Relaxed crystal structures

Hg3Cd8RuSe12 (P1), relaxed in r2SCAN+rVV10:
{"group": "P1", "cell": {"a": 9.626, "b": 7.466, "c": 9.624, "alpha": 82.8, "beta": 84.21, "gamma": 82.81}, "sites": [["Ru", "1a", 0.4159, 0.4993, 0.5856], ["Hg", "1a", 0.8316, 0.2507, 0.6601], ["Hg", "1a", 0.9151, 0.0004, 0.0826], ["Hg", "1a", 0.3316, 0.7461, 0.1701], ["Cd", "1a", 0.0025, 0.7493, 0.5007], ["Cd", "1a", 0.7488, 0.5001, 0.252], ["Cd", "1a", 0.17, 0.2515, 0.3336], ["Cd", "1a", 0.5823, 0.9993, 0.4181], ["Cd", "1a", 0.5, 0.2507, -0.0023], ["Cd", "1a", 0.2524, 0.0008, 0.75], ["Cd", "1a", 0.6649, 0.7477, 0.8308], ["Cd", "1a", 0.0842, 0.498, 0.9158], ["Se", "1a", 0.6333, 0.3188, 0.482], ["Se", "1a", 0.2366, 0.5604, 0.4065], ["Se", "1a", 0.0655, 0.0627, 0.5614], ["Se", "1a", 0.8126, 0.8118, 0.3159], ["Se", "1a", 0.9804, 0.3153, 0.1481], ["Se", "1a", 0.8964, 0.5631, 0.7293], ["Se", "1a", 0.1466, 0.8119, 0.9777], ["Se", "1a", 0.7273, 0.0609, 0.893], ["Se", "1a", 0.5645, 0.5613, 0.0619], ["Se", "1a", 0.3166, 0.3171, 0.8053], ["Se", "1a", 0.4757, 0.8021, 0.6426], ["Se", "1a", 0.3974, 0.0644, 0.2279]]}

Hg3Cd8RuSe12 (P1), relaxed in r2SCAN+rVV10:
{"group": "P1", "cell": {"a": 9.313, "b": 7.496, "c": 9.767, "alpha": 82.62, "beta": 83.96, "gamma": 84.61}, "sites": [["Ru", "1a", 0.4136, 0.4975, 0.5848], ["Hg", "1a", 0.8183, 0.2535, 0.6573], ["Hg", "1a", 0.9071, 0.0004, 0.0924], ["Hg", "1a", 0.3316, 0.7491, 0.1531], ["Cd", "1a", 0.0164, 0.7516, 0.5011], ["Cd", "1a", 0.7452, 0.4918, 0.2601], ["Cd", "1a", 0.1752, 0.26, 0.3335], ["Cd", "1a", 0.5743, 0.9773, 0.4233], ["Cd", "1a", 0.5061, 0.2487, 0.0028], ["Cd", "1a", 0.2468, 0.0178, 0.75], ["Cd", "1a", 0.6636, 0.7454, 0.825], ["Cd", "1a", 0.0847, 0.4978, 0.9135], ["Se", "1a", 0.6142, 0.3063, 0.4834], ["Se", "1a", 0.2524, 0.5682, 0.4002], ["Se", "1a", 0.0614, 0.0736, 0.5597], ["Se", "1a", 0.8142, 0.8032, 0.3242], ["Se", "1a", 0.981, 0.3171, 0.1494], ["Se", "1a", 0.8977, 0.5618, 0.7243], ["Se", "1a", 0.1382, 0.8187, 0.9736], ["Se", "1a", 0.7283, 0.0562, 0.8928], ["Se", "1a", 0.5706, 0.5619, 0.0612], ["Se", "1a", 0.3269, 0.3274, 0.8057], ["Se", "1a", 0.4585, 0.7916, 0.65], ["Se", "1a", 0.3968, 0.0612, 0.2279]]}

Hg3Cd8WSe12 (P1), relaxed in r2SCAN+rVV10:
{"group": "P1", "cell": {"a": 9.397, "b": 7.508, "c": 9.846, "alpha": 82.55, "beta": 83.83, "gamma": 84.17}, "sites": [["W", "1a", 0.4068, 0.497, 0.5866], ["Hg", "1a", 0.8221, 0.2481, 0.6609], ["Hg", "1a", 0.9037, 0.0037, 0.0915], ["Hg", "1a", 0.3308, 0.7537, 0.1451], ["Cd", "1a", 0.0142, 0.7521, 0.5017], ["Cd", "1a", 0.7471, 0.4978, 0.2586], ["Cd", "1a", 0.1734, 0.2567, 0.3308], ["Cd", "1a", 0.5763, 0.9794, 0.4243], ["Cd", "1a", 0.5055, 0.246, 0.0097], ["Cd", "1a", 0.2455, 0.0152, 0.75], ["Cd", "1a", 0.6689, 0.7414, 0.8311], ["Cd", "1a", 0.0793, 0.5006, 0.9161], ["Se", "1a", 0.6163, 0.3119, 0.4833], ["Se", "1a", 0.25, 0.5683, 0.3947], ["Se", "1a", 0.0646, 0.0722, 0.5585], ["Se", "1a", 0.8151, 0.8064, 0.3249], ["Se", "1a", 0.9802, 0.3179, 0.1498], ["Se", "1a", 0.8992, 0.5599, 0.7234], ["Se", "1a", 0.1346, 0.8212, 0.9713], ["Se", "1a", 0.7252, 0.0569, 0.8936], ["Se", "1a", 0.5703, 0.5597, 0.0634], ["Se", "1a", 0.3243, 0.3244, 0.8127], ["Se", "1a", 0.4652, 0.7917, 0.6536], ["Se", "1a", 0.3971, 0.0567, 0.2325]]}

Hg3Cd8ZrSe12 (P1), relaxed in r2SCAN+rVV10:
{"group": "P1", "cell": {"a": 9.711, "b": 7.543, "c": 9.675, "alpha": 83.04, "beta": 84.13, "gamma": 82.92}, "sites": [["Zr", "1a", 0.4133, 0.4989, 0.586], ["Hg", "1a", 0.8344, 0.2479, 0.6654], ["Hg", "1a", 0.913, 0.0015, 0.0824], ["Hg", "1a", 0.3345, 0.749, 0.163], ["Cd", "1a", -0.0036, 0.754, 0.5032], ["Cd", "1a", 0.7511, 0.5024, 0.2486], ["Cd", "1a", 0.1679, 0.2512, 0.3323], ["Cd", "1a", 0.583, 0.9989, 0.4128], ["Cd", "1a", 0.5026, 0.2465, 0.0027], ["Cd", "1a", 0.2454, -0.0037, 0.7513], ["Cd", "1a", 0.6686, 0.7456, 0.8351], ["Cd", "1a", 0.0796, 0.5001, 0.9187], ["Se", "1a", 0.6367, 0.316, 0.4796], ["Se", "1a", 0.2293, 0.5647, 0.403], ["Se", "1a", 0.0657, 0.0634, 0.5597], ["Se", "1a", 0.8117, 0.8113, 0.3163], ["Se", "1a", 0.9799, 0.3146, 0.1486], ["Se", "1a", 0.8966, 0.563, 0.7298], ["Se", "1a", 0.1439, 0.8112, 0.9785], ["Se", "1a", 0.7255, 0.0589, 0.8939], ["Se", "1a", 0.5656, 0.5578, 0.0618], ["Se", "1a", 0.3134, 0.3098, 0.8123], ["Se", "1a", 0.4777, 0.8087, 0.6442], ["Se", "1a", 0.3952, 0.0652, 0.2293]]}

Hg3Cd8HfSe12 (P1), relaxed in r2SCAN+rVV10:
{"group": "P1", "cell": {"a": 9.501, "b": 7.439, "c": 9.935, "alpha": 82.47, "beta": 84.74, "gamma": 81.5}, "sites": [["Hf", "1a", 0.3342, 0.751, 0.1277], ["Hg", "1a", 0.7928, 0.2917, 0.6435], ["Hg", "1a", 0.9019, -0.0202, 0.0926], ["Hg", "1a", 0.2694, 0.5888, 0.614], ["Cd", "1a", 0.0177, 0.7501, 0.5173], ["Cd", "1a", 0.7359, 0.4943, 0.2758], ["Cd", "1a", 0.1518, 0.2224, 0.3212], ["Cd", "1a", 0.5984, 1.006, 0.431], ["Cd", "1a", 0.5003, 0.2313, 0.0116], ["Cd", "1a", 0.2554, 0.0263, 0.7261], ["Cd", "1a", 0.6591, 0.773, 0.8254], ["Cd", "1a", 0.0716, 0.4801, 0.9247], ["Se", "1a", 0.5888, 0.3429, 0.4818], ["Se", "1a", 0.2287, 0.5559, 0.3087], ["Se", "1a", 0.0465, 0.0924, 0.5594], ["Se", "1a", 0.8237, 0.8011, 0.3268], ["Se", "1a", 0.9555, 0.308, 0.1468], ["Se", "1a", 0.8856, 0.5671, 0.7357], ["Se", "1a", 0.1455, 0.8179, 0.9538], ["Se", "1a", 0.7343, 0.073, 0.8911], ["Se", "1a", 0.5676, 0.5632, 0.0549], ["Se", "1a", 0.3126, 0.3067, 0.8324], ["Se", "1a", 0.4806, 0.8142, 0.6388], ["Se", "1a", 0.3973, 0.0264, 0.2336]]}

Hg3Cd8RuSe12 (P1), no spin, relaxed in r2SCAN+rVV10:
{"group": "P1", "cell": {"a": 9.609, "b": 7.567, "c": 9.333, "alpha": 84.83, "beta": 84.51, "gamma": 81.34}, "sites": [["Ru", "1a", 0.4088, 0.5108, 0.6168], ["Hg", "1a", 0.8176, 0.2545, 0.6601], ["Hg", "1a", 0.9251, 0.0031, 0.0819], ["Hg", "1a", 0.3336, 0.7362, 0.1916], ["Cd", "1a", 0.0028, 0.7472, 0.5047], ["Cd", "1a", 0.7387, 0.5152, 0.2555], ["Cd", "1a", 0.1736, 0.2515, 0.3454], ["Cd", "1a", 0.5823, 1.0268, 0.4124], ["Cd", "1a", 0.4963, 0.2508, -0.0104], ["Cd", "1a", 0.2487, -0.0297, 0.7523], ["Cd", "1a", 0.6607, 0.7513, 0.8242], ["Cd", "1a", 0.0842, 0.4801, 0.9193], ["Se", "1a", 0.6081, 0.3504, 0.4881], ["Se", "1a", 0.2517, 0.5504, 0.4303], ["Se", "1a", 0.0576, 0.062, 0.5626], ["Se", "1a", 0.8137, 0.821, 0.3139], ["Se", "1a", 0.9771, 0.3175, 0.1582], ["Se", "1a", 0.8964, 0.5583, 0.7278], ["Se", "1a", 0.1518, 0.7899, 0.9839], ["Se", "1a", 0.7295, 0.0557, 0.8913], ["Se", "1a", 0.5622, 0.5594, 0.052], ["Se", "1a", 0.3125, 0.2901, 0.7904], ["Se", "1a", 0.4814, 0.8036, 0.6185], ["Se", "1a", 0.3955, 0.0652, 0.2187]]}

AgHg3Cd8Se12 (P1), relaxed in r2SCAN+rVV10:
{"group": "P1", "cell": {"a": 9.629, "b": 7.447, "c": 9.666, "alpha": 82.52, "beta": 84.22, "gamma": 82.54}, "sites": [["Ag", "1a", 0.4169, 0.5025, 0.5867], ["Hg", "1a", 0.8316, 0.252, 0.6591], ["Hg", "1a", 0.916, -0.0008, 0.0835], ["Hg", "1a", 0.3288, 0.7441, 0.1716], ["Cd", "1a", 0.0023, 0.7479, 0.4995], ["Cd", "1a", 0.7485, 0.4989, 0.2513], ["Cd", "1a", 0.1686, 0.2505, 0.3335], ["Cd", "1a", 0.5824, 1.0011, 0.4201], ["Cd", "1a", 0.4977, 0.2515, -0.0004], ["Cd", "1a", 0.2541, 0.0043, 0.7505], ["Cd", "1a", 0.6646, 0.753, 0.8315], ["Cd", "1a", 0.0842, 0.4962, 0.916], ["Se", "1a", 0.6398, 0.3173, 0.4785], ["Se", "1a", 0.2316, 0.5584, 0.4018], ["Se", "1a", 0.0658, 0.0606, 0.5626], ["Se", "1a", 0.8116, 0.8117, 0.3151], ["Se", "1a", 0.9796, 0.3142, 0.1473], ["Se", "1a", 0.8957, 0.5642, 0.7299], ["Se", "1a", 0.1463, 0.8119, 0.9765], ["Se", "1a", 0.7285, 0.0652, 0.8945], ["Se", "1a", 0.5637, 0.5633, 0.0617], ["Se", "1a", 0.314, 0.3163, 0.8114], ["Se", "1a", 0.4786, 0.8114, 0.6458], ["Se", "1a", 0.3974, 0.0615, 0.2296]]}

Hg3Cd8OsSe12 (P1), relaxed in r2SCAN+rVV10:
{"group": "P1", "cell": {"a": 9.347, "b": 7.487, "c": 9.769, "alpha": 82.65, "beta": 83.98, "gamma": 84.44}, "sites": [["Os", "1a", 0.411, 0.4964, 0.5856], ["Hg", "1a", 0.8192, 0.2508, 0.6552], ["Hg", "1a", 0.9059, 0.0007, 0.0905], ["Hg", "1a", 0.3298, 0.7458, 0.1561], ["Cd", "1a", 0.014, 0.7514, 0.5025], ["Cd", "1a", 0.7454, 0.4945, 0.2592], ["Cd", "1a", 0.1751, 0.2571, 0.3318], ["Cd", "1a", 0.574, 0.9799, 0.4231], ["Cd", "1a", 0.5064, 0.2479, 0.0024], ["Cd", "1a", 0.2477, 0.0141, 0.75], ["Cd", "1a", 0.6641, 0.743, 0.8263], ["Cd", "1a", 0.0835, 0.4987, 0.9141], ["Se", "1a", 0.6107, 0.3121, 0.4845], ["Se", "1a", 0.2516, 0.565, 0.4037], ["Se", "1a", 0.0631, 0.0725, 0.5593], ["Se", "1a", 0.8139, 0.8056, 0.3243], ["Se", "1a", 0.9804, 0.3173, 0.1495], ["Se", "1a", 0.8974, 0.5595, 0.7246], ["Se", "1a", 0.1386, 0.8189, 0.9741], ["Se", "1a", 0.7274, 0.0556, 0.8913], ["Se", "1a", 0.5695, 0.5609, 0.0618], ["Se", "1a", 0.3268, 0.328, 0.8036], ["Se", "1a", 0.46, 0.7861, 0.6486], ["Se", "1a", 0.3972, 0.0599, 0.2272]]}

Hg3Cd8OsSe12 (P1), no spin, relaxed in r2SCAN+rVV10:
{"group": "P1", "cell": {"a": 9.608, "b": 7.566, "c": 9.396, "alpha": 84.59, "beta": 84.4, "gamma": 81.8}, "sites": [["Os", "1a", 0.4084, 0.5041, 0.6104], ["Hg", "1a", 0.8197, 0.2527, 0.6606], ["Hg", "1a", 0.9224, 0.002, 0.0815], ["Hg", "1a", 0.3297, 0.7396, 0.1887], ["Cd", "1a", 0.0021, 0.7493, 0.5047], ["Cd", "1a", 0.7406, 0.5117, 0.2558], ["Cd", "1a", 0.1733, 0.2514, 0.341], ["Cd", "1a", 0.5823, 0.0183, 0.415], ["Cd", "1a", 0.4994, 0.2508, 0.9926], ["Cd", "1a", 0.2481, 0.9739, 0.7505], ["Cd", "1a", 0.6618, 0.7469, 0.8272], ["Cd", "1a", 0.0832, 0.4839, 0.9186], ["Se", "1a", 0.609, 0.3452, 0.4888], ["Se", "1a", 0.2498, 0.5512, 0.4286], ["Se", "1a", 0.0593, 0.0637, 0.5612], ["Se", "1a", 0.8141, 0.8187, 0.3145], ["Se", "1a", 0.9776, 0.3167, 0.1556], ["Se", "1a", 0.8966, 0.5583, 0.7275], ["Se", "1a", 0.1503, 0.7939, 0.9815], ["Se", "1a", 0.7284, 0.0544, 0.8905], ["Se", "1a", 0.5615, 0.5601, 0.0559], ["Se", "1a", 0.3147, 0.2944, 0.792], ["Se", "1a", 0.4794, 0.7953, 0.6233], ["Se", "1a", 0.3969, 0.0653, 0.2207]]}

Hg3Cd8NbSe12 (P1), relaxed in r2SCAN+rVV10:
{"group": "P1", "cell": {"a": 9.699, "b": 7.502, "c": 9.687, "alpha": 82.71, "beta": 84.19, "gamma": 82.73}, "sites": [["Nb", "1a", 0.4117, 0.4956, 0.5831], ["Hg", "1a", 0.8337, 0.2458, 0.6686], ["Hg", "1a", 0.9109, 0.0035, 0.0829], ["Hg", "1a", 0.3371, 0.7501, 0.1595], ["Cd", "1a", -0.0008, 0.7512, 0.502], ["Cd", "1a", 0.7503, 0.5022, 0.252], ["Cd", "1a", 0.1674, 0.25, 0.3314], ["Cd", "1a", 0.5811, 0.9968, 0.4167], ["Cd", "1a", 0.5007, 0.246, 0.0004], ["Cd", "1a", 0.2468, -0.0038, 0.7491], ["Cd", "1a", 0.6672, 0.7411, 0.8329], ["Cd", "1a", 0.0812, 0.502, 0.9179], ["Se", "1a", 0.6312, 0.3186, 0.4827], ["Se", "1a", 0.2346, 0.5613, 0.4031], ["Se", "1a", 0.0646, 0.0629, 0.5593], ["Se", "1a", 0.8112, 0.8124, 0.3182], ["Se", "1a", 0.9796, 0.3173, 0.148], ["Se", "1a", 0.8975, 0.5613, 0.7289], ["Se", "1a", 0.1442, 0.8144, 0.9785], ["Se", "1a", 0.723, 0.0556, 0.8932], ["Se", "1a", 0.5667, 0.555, 0.0624], ["Se", "1a", 0.3148, 0.3151, 0.8053], ["Se", "1a", 0.475, 0.795, 0.6439], ["Se", "1a", 0.3958, 0.0642, 0.2296]]}

Hg3Cd8TaSe12 (P1), relaxed in r2SCAN+rVV10:
{"group": "P1", "cell": {"a": 9.701, "b": 7.502, "c": 9.685, "alpha": 82.71, "beta": 84.2, "gamma": 82.75}, "sites": [["Ta", "1a", 0.4123, 0.4961, 0.5839], ["Hg", "1a", 0.833, 0.2455, 0.6682], ["Hg", "1a", 0.9109, 0.0052, 0.0834], ["Hg", "1a", 0.3375, 0.7482, 0.1605], ["Cd", "1a", -0.0005, 0.7514, 0.5036], ["Cd", "1a", 0.7507, 0.5037, 0.2525], ["Cd", "1a", 0.1684, 0.2499, 0.3318], ["Cd", "1a", 0.5806, 0.9966, 0.4161], ["Cd", "1a", 0.5016, 0.2455, 0.0001], ["Cd", "1a", 0.2467, -0.0037, 0.7492], ["Cd", "1a", 0.6678, 0.74, 0.8335], ["Cd", "1a", 0.0816, 0.5038, 0.9182], ["Se", "1a", 0.6277, 0.3205, 0.4833], ["Se", "1a", 0.2367, 0.5603, 0.4068], ["Se", "1a", 0.0648, 0.0636, 0.5594], ["Se", "1a", 0.8118, 0.8134, 0.3194], ["Se", "1a", 0.9803, 0.3191, 0.1488], ["Se", "1a", 0.8978, 0.5605, 0.7296], ["Se", "1a", 0.1447, 0.8157, 0.9794], ["Se", "1a", 0.7232, 0.0546, 0.8932], ["Se", "1a", 0.5673, 0.554, 0.0629], ["Se", "1a", 0.3161, 0.3174, 0.8029], ["Se", "1a", 0.4747, 0.7919, 0.6436], ["Se", "1a", 0.3958, 0.0642, 0.229]]}

AgHg3Cd8Se12 (P1), relaxed in r2SCANh:
{"group": "P1", "cell": {"a": 9.66, "b": 7.485, "c": 9.669, "alpha": 82.85, "beta": 84.36, "gamma": 82.89}, "sites": [["Ag", "1a", 0.4173, 0.5018, 0.5861], ["Hg", "1a", 0.8321, 0.2508, 0.6599], ["Hg", "1a", 0.9165, -0.0017, 0.0836], ["Hg", "1a", 0.3294, 0.7453, 0.1713], ["Cd", "1a", 0.0018, 0.7486, 0.4989], ["Cd", "1a", 0.7486, 0.4973, 0.2515], ["Cd", "1a", 0.1688, 0.2511, 0.3338], ["Cd", "1a", 0.5827, 1.0005, 0.42], ["Cd", "1a", 0.4981, 0.2507, -0.0008], ["Cd", "1a", 0.2539, 0.0038, 0.7505], ["Cd", "1a", 0.6648, 0.7507, 0.8313], ["Cd", "1a", 0.0849, 0.4954, 0.9158], ["Se", "1a", 0.6414, 0.3159, 0.479], ["Se", "1a", 0.2306, 0.5614, 0.4004], ["Se", "1a", 0.0656, 0.0613, 0.5625], ["Se", "1a", 0.8111, 0.8116, 0.3141], ["Se", "1a", 0.9796, 0.3138, 0.1471], ["Se", "1a", 0.8958, 0.564, 0.7295], ["Se", "1a", 0.1459, 0.8119, 0.9768], ["Se", "1a", 0.7286, 0.0638, 0.8945], ["Se", "1a", 0.5631, 0.5632, 0.062], ["Se", "1a", 0.3138, 0.3155, 0.8121], ["Se", "1a", 0.478, 0.8125, 0.6455], ["Se", "1a", 0.3972, 0.0628, 0.2297]]}
